Relaxed structures: Imma Ca3GeO(121) on Ia-3 AgSbF6(110)

2 cells of Ca3GeO(121) on 2 of AgSbF6(110), with [10-1] along [001]; the film is strained by +2.1% and +1.8% in the plane and −0.8% along its normal. The learned potential PET-MAD placed the film on the substrate, for up to three pairs of terminations. DFT then relaxed up to 6 Å on each side of the interface, with the rest of the substrate held and the rest of the film rigid, and the same atoms of each slab alone.

The strained slab of Imma Ca3GeO(121) alone (84 Ca, 28 Ge and 28 O atoms), relaxed in r2SCAN+rVV10:
140
Lattice="5.5353 7.8281 0 -11.0706 7.8281 0 0 0 35.84" pbc="T T F"
Ca -1.376 5.847 6.774
Ca -6.912 9.761 6.774
Ca -0.323 10.946 6.775
Ca -5.859 14.86 6.775
Ca -0.939 2.552 7.934
Ca -6.475 6.466 7.935
O 0.242 4.656 7.958
Ca 1.965 6.377 8.021
O 3.571 8.196 7.959
O -5.293 8.57 7.958
Ca -3.57 10.291 8.02
O -1.964 12.11 7.959
Ge -3.607 4.449 8.183
Ge -9.143 8.363 8.182
Ge -0.88 8.393 8.167
Ge -6.416 12.308 8.167
Ca 1.857 3.382 9.526
Ca -3.678 7.296 9.526
Ca 1.866 9.343 9.542
Ca -3.67 13.256 9.541
Ca -0.81 5.427 9.78
Ca 4.72 7.556 9.774
Ca -6.346 9.341 9.78
Ca -0.816 11.47 9.774
Ca -0.986 8.465 11.248
Ca -6.521 12.379 11.247
Ge -0.842 2.535 11.288
Ge -6.377 6.449 11.288
Ge 1.918 6.459 11.298
Ge -3.616 10.372 11.298
Ca -3.527 4.392 11.438
O -2.238 6.433 11.353
Ca -9.062 8.306 11.438
O -7.773 10.347 11.353
O 0.508 10.339 11.356
O -5.028 14.253 11.356
Ca -0.634 5.54 12.832
Ca 4.55 7.495 12.829
Ca -6.169 9.454 12.832
Ca -0.985 11.41 12.829
Ca 2.013 3.404 13.115
Ca -3.523 7.318 13.115
Ca 1.665 9.275 13.112
Ca -3.871 13.189 13.112
Ca -0.999 2.602 14.484
Ca -6.534 6.516 14.484
Ge -3.641 4.475 14.624
O 0.51 4.473 14.622
Ge -9.177 8.389 14.624
O -5.026 8.387 14.622
Ge -0.886 8.378 14.616
O 3.277 8.386 14.621
Ge -6.421 12.292 14.616
O -2.258 12.3 14.621
Ca 2.018 6.337 14.757
Ca -3.517 10.251 14.757
Ca -0.999 5.534 16.127
Ca 4.888 7.493 16.13
Ca -6.534 9.448 16.127
Ca -0.647 11.407 16.13
Ca 1.651 3.4 16.409
Ca -3.884 7.314 16.409
Ca 1.999 9.271 16.412
Ca -3.536 13.185 16.412
Ca -1.012 8.469 17.781
Ca -6.548 12.383 17.781
Ge -0.899 2.502 17.913
Ge -6.435 6.417 17.913
O -2.272 6.425 17.918
Ge 1.88 6.428 17.921
O -7.807 10.339 17.918
Ge -3.655 10.342 17.921
O 0.496 10.34 17.919
O -5.04 14.254 17.919
Ca -3.531 4.376 18.054
Ca -9.066 8.29 18.054
Ca -0.661 5.532 19.427
Ca 4.523 7.487 19.424
Ca -6.197 9.446 19.427
Ca -1.012 11.401 19.424
Ca 1.985 3.396 19.709
Ca -3.55 7.31 19.709
Ca 1.637 9.267 19.706
Ca -3.898 13.181 19.706
Ca -1.026 2.594 21.078
Ca -6.561 6.508 21.078
Ge -3.669 4.467 21.218
O 0.482 4.465 21.216
Ge -9.204 8.381 21.218
O -5.053 8.379 21.216
Ge -0.913 8.37 21.21
O 3.249 8.378 21.215
Ge -6.448 12.284 21.21
O -2.286 12.292 21.215
Ca 1.99 6.329 21.351
Ca -3.545 10.243 21.351
Ca -1.026 5.526 22.721
Ca 4.86 7.485 22.724
Ca -6.561 9.44 22.721
Ca -0.675 11.399 22.724
Ca 1.624 3.391 23.003
Ca -3.912 7.305 23.003
Ca 1.972 9.263 23.006
Ca -3.564 13.177 23.006
Ca -1.042 8.469 24.398
Ca -6.577 12.383 24.398
Ge -0.934 2.467 24.515
Ge -6.469 6.381 24.515
O -2.31 6.413 24.474
Ge 1.824 6.389 24.523
O -7.845 10.327 24.474
Ge -3.712 10.303 24.523
O 0.483 10.333 24.473
O -5.052 14.247 24.473
Ca -3.53 4.358 24.586
Ca -9.066 8.272 24.586
Ca 1.787 3.467 26.044
Ca -3.748 7.381 26.044
Ca 1.771 9.16 26.042
Ca -3.764 13.074 26.042
Ca -0.857 5.578 26.305
Ca 4.695 7.437 26.293
Ca -6.392 9.492 26.305
Ca -0.84 11.351 26.293
Ge -3.656 4.464 27.676
Ge -9.191 8.378 27.676
Ge -0.938 8.409 27.652
Ge -6.473 12.323 27.652
Ca -0.998 2.575 27.801
Ca -6.533 6.489 27.801
O 0.751 4.275 27.874
Ca 1.962 6.364 27.89
O -4.784 8.189 27.874
O 2.945 8.569 27.874
Ca -3.573 10.278 27.89
O -2.59 12.483 27.874
Ca 1.313 9.742 29.045
Ca -4.222 13.656 29.045
Ca -3.165 7.001 29.058
Ca -8.701 10.915 29.058

The interface (24 Ag, 84 Ca, 144 F, 28 Ge, 28 O and 24 Sb atoms), relaxed in r2SCAN+rVV10:
332
Lattice="5.5353 7.8281 0 -11.0706 7.8281 0 0 0 57.6" pbc="T T F"
F -8.235 5.85 6.847
F 0.068 5.85 6.847
F -2.769 2.807 7.22
F -5.537 10.635 7.22
F -6.1 7.981 7.626
F 2.203 7.981 7.626
F -2.181 5.532 8.323
F -4.948 13.36 8.323
F -1.092 1.082 8.534
F -0.118 3.686 8.455
F -3.859 8.91 8.534
F -2.886 11.514 8.455
Sb -0.299 5.569 8.656
Sb -5.694 9.495 8.691
Sb 2.609 9.495 8.691
Sb -3.066 13.397 8.656
Ag -4.464 6.223 8.884
Ag 3.839 6.223 8.884
F -7.523 9.976 8.922
F 0.78 9.976 8.922
F -8.717 7.453 8.964
F -0.414 7.453 8.964
F -6.737 5.628 9.101
F 1.566 5.628 9.101
Ag 1.137 1.671 9.202
Ag -1.631 9.499 9.202
F -2.42 3.04 9.907
F -5.188 10.868 9.907
F -5.807 8.304 10.205
F 2.496 8.304 10.205
F -0.65 5.326 10.521
F -2.899 7.194 10.47
F -3.418 13.154 10.521
F -5.667 15.022 10.47
F 1.642 3.366 10.814
F -1.126 11.194 10.814
F -4.444 4.896 11.031
F -7.212 12.724 11.031
F -0.569 1.706 11.634
F -3.337 9.534 11.634
F -9.278 8.326 11.871
F -0.975 8.326 11.871
F -7.175 10.257 11.982
F 1.128 10.257 11.982
Ag -1.694 3.871 12.116
Ag -4.461 11.7 12.116
Sb -5.553 3.933 12.246
Sb 2.75 3.933 12.246
Sb -2.773 7.825 12.258
Sb 5.53 7.825 12.258
Ag -6.902 7.89 12.335
Ag 1.401 7.89 12.335
F -6.66 5.456 12.481
F 1.643 5.456 12.481
F -4.574 7.327 12.607
F 3.729 7.327 12.607
F -2.227 6.107 12.853
F -4.995 13.935 12.853
F 1.643 2.943 13.437
F -1.125 10.771 13.437
F -4.411 4.458 13.683
F -7.178 12.286 13.683
F -2.227 2.294 13.845
F -4.995 10.122 13.845
F 0.138 0.622 14.041
F -2.63 8.45 14.041
F -8.165 7.113 14.203
F 0.138 7.113 14.203
F -0.54 4.487 14.45
F -3.308 12.315 14.45
F -7.338 9.721 15.034
F 0.965 9.721 15.034
F -5.397 7.922 15.28
F 2.906 7.922 15.28
F -6.5 5.316 15.392
F 1.803 5.316 15.392
Sb -2.768 1.957 15.638
Ag 1.384 1.957 15.638
Sb -8.303 5.871 15.638
Ag -4.152 5.871 15.638
Sb 0 5.871 15.638
Ag 4.152 5.871 15.638
Sb -5.535 9.785 15.638
Ag -1.384 9.785 15.638
F -1.803 6.427 15.884
F -4.57 14.255 15.884
F -2.906 3.82 15.996
F -5.673 11.649 15.996
F -0.965 2.021 16.242
F -3.733 9.85 16.242
F -7.763 7.255 16.826
F 0.54 7.255 16.826
F -0.138 4.629 17.073
F -2.905 12.457 17.073
F -8.441 11.12 17.235
F -0.138 11.12 17.235
F -6.076 9.448 17.431
F 2.227 9.448 17.431
F -3.892 7.284 17.593
F 4.411 7.284 17.593
F -9.946 8.799 17.839
F -1.643 8.799 17.839
F -6.076 5.635 18.424
F 2.227 5.635 18.424
F -3.733 4.405 18.67
F -6.5 12.233 18.67
F -1.643 6.314 18.781
F -4.411 14.142 18.781
Sb 0 0 19.028
Sb -5.535 3.914 19.028
Ag -1.384 3.914 19.028
Sb 2.768 3.914 19.028
Ag -6.919 7.828 19.028
Sb -2.768 7.828 19.028
Ag 1.384 7.828 19.028
Ag -4.152 11.742 19.028
F -1.125 1.514 19.274
F -3.892 9.343 19.274
F 0.965 3.423 19.386
F -1.803 11.251 19.386
F -7.763 10.021 19.632
F 0.54 10.021 19.632
F -3.892 6.858 20.216
F 4.411 6.858 20.216
F -9.946 8.372 20.462
F -1.643 8.372 20.462
F -7.763 6.208 20.625
F 0.54 6.208 20.625
F -5.397 4.536 20.82
F 2.906 4.536 20.82
F -2.63 3.199 20.983
F -5.397 11.027 20.983
F -6.075 8.401 21.229
F 2.227 8.401 21.229
F -4.595 13.507 21.459
F -0.217 4.027 21.766
Ag 1.562 2.375 21.875
F -2.424 11.708 21.923
F -3.621 9.143 21.992
F -0.836 1.31 22.088
Ag -1.113 9.903 22.209
Sb -5.361 9.752 22.343
Sb -2.592 1.903 22.367
Ag -4.166 5.942 22.429
Ag -6.536 13.405 22.42
Sb -2.826 13.631 22.423
Sb 0.189 5.87 22.519
F -8.546 7.924 22.642
F -1.869 5.91 22.69
F -0.12 7.881 22.689
F -7.107 10.266 22.901
F 1.226 10.366 22.927
F -6.268 6.175 23.072
F 2.721 5.22 23.478
F -4.69 11.142 23.467
F -1.971 3.03 23.796
F 2.819 8.356 23.754
F -5.265 8.646 23.916
F 1.382 2.345 24.226
F -2.656 8.215 24.343
Ag -7.332 7.843 24.586
F -1.105 10.354 24.894
Sb -2.898 6.547 25.231
Ag 2.352 6.124 25.349
Ag -3.409 10.348 25.299
F -0.857 6.368 25.423
F -7.072 11.587 25.563
F -4.619 12.557 25.621
F -5.276 4.82 25.659
Ag 2.399 9.521 25.681
Sb -8.429 10.076 25.712
F -7.741 5.802 25.888
F 1.532 3.801 26.194
F -4.707 7.298 26.271
Sb 0.214 10.776 26.262
Sb -4.037 14.319 26.341
F -9.955 9.253 26.826
F -2.386 7.64 26.866
F 1.772 7.413 27.06
F -1.438 11.523 27.177
F -6.232 14.073 27.232
F -1.625 1.505 27.301
F -4.464 10.08 27.352
Ca -5.824 11.757 27.482
Ca -0.227 3.153 27.631
F -1.856 4.835 27.606
Ca -6.1 6.137 27.578
Ca -0.363 6.838 27.643
F -0.407 9.318 27.689
F -8.05 7.477 27.785
F -7.783 10.622 27.836
F -3.955 13.167 27.942
F -4.748 4.056 28.086
F 0.818 5.098 28.182
Ca 3.473 7.533 28.515
Ca -3.657 8.458 28.658
O -4.741 6.602 29.346
F -1.835 7.026 29.366
Ca -1.005 10.979 29.373
O 0.698 2.297 29.495
Ca 2.21 4.03 29.524
Ca -3.087 5.052 29.48
Ca -8.988 8.416 29.674
O 3.431 5.868 29.951
O -2.394 9.537 30.145
Ge 1.747 9.874 30.849
Ge -6.563 10.049 30.938
Ge -2.697 13.272 30.898
F 5.387 7.731 31.015
Ca -5.895 13.103 31.144
Ge -0.169 5.159 31.236
Ca -0.956 8.251 31.192
Ca -0.593 2.226 31.255
Ca -5.789 6.994 31.262
Ca 2.361 6.834 31.674
Ca -3.523 10.531 31.7
Ca -0.169 11.552 32.885
Ca 2.401 3.545 33.103
O 3.867 5.756 33.14
O -4.638 5.787 33.222
O -1.842 9.433 33.162
O 0.871 1.805 33.285
Ge 2.372 9.479 33.322
Ca -5.639 15.4 33.279
Ge -5.912 9.52 33.364
Ge -3.193 13.351 33.386
Ge -0.286 5.768 33.496
Ca -3.268 7.612 33.526
Ca -0.626 2.655 34.684
Ca -6.161 6.569 34.684
Ca -0.275 8.527 34.681
Ca -5.81 12.441 34.681
Ca -3.273 4.791 34.966
Ca 2.611 6.748 34.963
Ca -8.808 8.705 34.966
Ca -2.925 10.662 34.963
Ca -0.261 5.593 36.335
Ca -5.797 9.507 36.335
O -1.769 3.722 36.473
Ge 2.381 3.72 36.475
O -7.305 7.636 36.473
Ge -3.154 7.634 36.475
O 0.998 7.637 36.472
Ge 5.161 7.645 36.467
O -4.537 11.551 36.472
Ge -0.374 11.559 36.467
Ca 2.257 9.686 36.608
Ca -3.278 13.6 36.608
Ca -0.261 2.66 37.978
Ca -5.797 6.574 37.978
Ca -0.612 8.53 37.981
Ca -6.148 12.444 37.981
Ca -2.911 4.795 38.261
Ca 2.276 6.752 38.263
Ca -8.446 8.709 38.261
Ca -3.259 10.666 38.263
Ca 5.288 7.554 39.633
Ca -0.248 11.468 39.633
O 1.012 1.77 39.77
O -4.523 5.684 39.77
Ge -0.361 5.692 39.764
O 3.78 5.683 39.77
Ge -5.896 9.606 39.764
O -1.756 9.597 39.77
Ge 2.395 9.595 39.773
Ge -3.14 13.509 39.773
Ca 2.271 3.819 39.905
Ca -3.264 7.733 39.905
Ca -0.599 2.663 41.278
Ca -6.134 6.577 41.278
Ca -0.248 8.536 41.275
Ca -5.783 12.45 41.275
Ca -3.245 4.799 41.56
Ca 2.638 6.756 41.558
Ca -8.78 8.713 41.56
Ca -2.897 10.671 41.558
Ca -0.234 5.601 42.93
Ca -5.769 9.515 42.93
O -1.742 3.73 43.067
Ge 2.409 3.728 43.07
O -7.277 7.644 43.067
Ge -3.126 7.642 43.07
O 1.026 7.645 43.067
Ge 5.188 7.653 43.061
O -4.509 11.559 43.067
Ge -0.347 11.567 43.061
Ca 2.285 9.694 43.202
Ca -3.25 13.608 43.202
Ca -0.234 2.669 44.572
Ca -5.769 6.583 44.572
Ca -0.585 8.538 44.575
Ca -6.12 12.452 44.575
Ca -2.884 4.803 44.855
Ca 2.304 6.76 44.858
Ca -8.419 8.717 44.855
Ca -3.231 10.674 44.858
O 1.067 1.78 46.328
O -4.468 5.694 46.328
Ge -0.338 5.689 46.346
O 3.778 5.698 46.325
Ca 5.309 7.568 46.269
Ge -5.873 9.603 46.346
O -1.757 9.612 46.325
Ca -0.226 11.482 46.269
Ca 2.286 3.837 46.44
Ca -3.25 7.751 46.44
Ge 2.412 9.598 46.35
Ge -3.124 13.512 46.35
Ca -0.556 2.72 47.739
Ca -6.091 6.634 47.739
Ca -0.253 8.505 47.739
Ca -5.788 12.419 47.739
Ca -3.174 4.858 48.275
Ca 2.601 6.712 48.281
Ca -8.71 8.772 48.275
Ca -2.934 10.626 48.281
Ge 2.425 3.784 49.535
Ge -3.11 7.698 49.535
Ge 5.232 7.661 49.504
Ge -0.303 11.575 49.504
O -1.477 3.57 49.641
Ca -0.252 5.655 49.589
O -7.013 7.484 49.641
O 0.808 7.849 49.645
Ca -5.788 9.569 49.589
Ca 2.344 9.699 49.633
O -4.728 11.763 49.645
Ca -3.192 13.613 49.633
Ca 0.132 2.426 50.834
Ca -5.403 6.34 50.834
Ca -0.818 8.965 50.843
Ca -6.354 12.879 50.843

The strained slab of Imma Ca3GeO(121) alone (84 Ca, 28 Ge and 28 O atoms), relaxed in r2SCAN+rVV10:
140
Lattice="5.5353 7.8281 0 -11.0706 7.8281 0 0 0 35.84" pbc="T T F"
Ca -1.943 3.768 6.847
Ca -7.479 7.682 6.848
Ca -0.976 8.968 6.846
Ca -6.512 12.881 6.846
O -0.327 2.62 8.044
Ca 1.351 4.354 8.032
O 2.924 6.177 8.041
O -5.862 6.534 8.044
Ca -4.183 8.267 8.031
O -2.612 10.091 8.041
Ca 4.01 8.345 8.089
Ca -1.526 12.259 8.09
Ge -1.494 6.365 8.187
Ge -7.031 10.279 8.187
Ge 1.314 10.252 8.165
Ge -4.222 14.166 8.165
Ca -4.166 5.293 9.414
Ca 1.161 7.325 9.41
Ca -9.701 9.207 9.414
Ca -4.375 11.238 9.411
Ca -1.285 3.429 9.93
Ca -6.82 7.345 9.93
Ca -1.579 9.394 9.932
Ca -7.115 13.309 9.932
Ge 1.305 4.405 11.323
Ge -4.229 8.319 11.323
Ge 4.056 8.317 11.329
Ca 1.406 10.201 11.255
Ge -1.479 12.23 11.329
Ca -4.129 14.115 11.254
O -2.88 4.41 11.355
Ca -1.563 6.431 11.426
O -8.415 8.325 11.355
O -0.053 8.316 11.357
Ca -7.098 10.346 11.427
O -5.588 12.23 11.357
Ca -4.465 5.299 12.835
Ca 1.421 7.258 12.832
Ca -10 9.213 12.835
Ca -4.114 11.172 12.832
Ca -1.576 3.521 13.117
Ca -7.112 7.435 13.117
Ca -1.228 9.393 13.114
Ca -6.764 13.307 13.114
Ca 1.435 4.323 14.487
Ca -4.1 8.237 14.487
O -0.073 2.453 14.624
O -5.608 6.367 14.624
Ge -1.457 6.364 14.626
O 2.695 6.367 14.623
Ge -6.993 10.278 14.626
O -2.841 10.281 14.623
Ge 1.322 10.29 14.618
Ge -4.213 14.204 14.618
Ca 3.954 8.416 14.759
Ca -1.581 12.33 14.759
Ca -4.1 5.305 16.129
Ca 1.084 7.26 16.132
Ca -9.636 9.219 16.129
Ca -4.451 11.174 16.132
Ca -1.215 3.526 16.412
Ca -6.75 7.44 16.412
Ca -1.563 9.396 16.414
Ca -7.098 13.31 16.414
Ca 1.449 10.198 17.784
Ca -4.087 14.112 17.784
O -2.827 4.414 17.921
Ge 1.336 4.423 17.915
O -8.362 8.328 17.921
Ge -4.199 8.337 17.915
O -0.059 8.328 17.921
Ge 4.092 8.325 17.924
O -5.595 12.242 17.921
Ge -1.444 12.239 17.924
Ca -1.568 6.463 18.056
Ca -7.103 10.377 18.056
Ca -4.438 5.307 19.429
Ca 1.449 7.266 19.426
Ca -9.973 9.221 19.429
Ca -4.087 11.18 19.426
Ca -1.549 3.529 19.711
Ca -7.084 7.443 19.711
Ca -1.201 9.401 19.709
Ca -6.736 13.315 19.709
Ca 1.463 4.331 21.081
Ca -4.073 8.245 21.081
O -0.046 2.461 21.218
O -5.581 6.375 21.218
Ge -1.43 6.372 21.221
O 2.722 6.375 21.218
Ge -6.965 10.286 21.221
O -2.813 10.289 21.218
Ge 1.35 10.298 21.212
Ge -4.186 14.212 21.212
Ca 3.981 8.424 21.353
Ca -1.554 12.338 21.353
Ca -4.073 5.313 22.723
Ca 1.111 7.268 22.726
Ca -9.608 9.227 22.723
Ca -4.424 11.182 22.726
Ca -1.187 3.534 23.006
Ca -6.722 7.448 23.006
Ca -1.535 9.405 23.009
Ca -7.07 13.319 23.009
Ca 1.47 10.212 24.42
Ca -4.065 14.126 24.42
O -2.772 4.425 24.48
Ge 1.359 4.42 24.497
O -8.307 8.338 24.48
Ge -4.176 8.334 24.497
O -0.061 8.342 24.476
Ge 4.108 8.328 24.501
Ge -1.427 12.242 24.501
O -5.596 12.257 24.476
Ca -1.553 6.481 24.59
Ca -7.089 10.396 24.59
Ca -4.395 5.364 25.89
Ca 1.443 7.236 25.89
Ca -9.93 9.278 25.89
Ca -4.092 11.149 25.89
Ca -1.478 3.588 26.426
Ca -7.013 7.502 26.426
Ca -1.238 9.356 26.432
Ca -6.773 13.27 26.432
Ca 1.444 4.386 27.74
Ge -1.414 6.428 27.686
Ca -4.091 8.3 27.74
Ge -6.949 10.342 27.686
Ge 1.393 10.305 27.655
Ge -4.142 14.219 27.655
O 0.219 2.3 27.792
O -5.316 6.214 27.792
O 2.504 6.579 27.796
Ca 4.04 8.429 27.784
O -3.031 10.493 27.796
Ca -1.495 12.343 27.784
Ca -3.707 5.071 28.985
Ca 0.878 7.696 28.994
Ca -9.242 8.985 28.985
Ca -4.657 11.61 28.994
